Relaxed crystal structures

MgNiO2 (R-3m), relaxed in r2SCAN:
{"group": "R-3m", "cell": {"a": 2.975, "c": 14.353}, "sites": [["Mg", "3a", 0, 0, 0], ["Ni", "3b", 0, 0, 0.5], ["O", "6c", 0, 0, 0.2507]]}

NiAlO2 (P63/mmc), relaxed in r2SCAN:
{"group": "P6_3/mmc", "cell": {"a": 2.804, "c": 11.405}, "sites": [["Al", "2a", 0, 0, 0], ["Ni", "2c", "1/3", "2/3", 0.25], ["O", "4f", "1/3", "2/3", 0.0853]]}

NiAlO2 (P63/mmc), no spin, relaxed in r2SCAN:
{"group": "P6_3/mmc", "cell": {"a": 2.797, "c": 11.27}, "sites": [["Al", "2a", 0, 0, 0], ["Ni", "2c", "1/3", "2/3", 0.25], ["O", "4f", "1/3", "2/3", 0.0862]]}
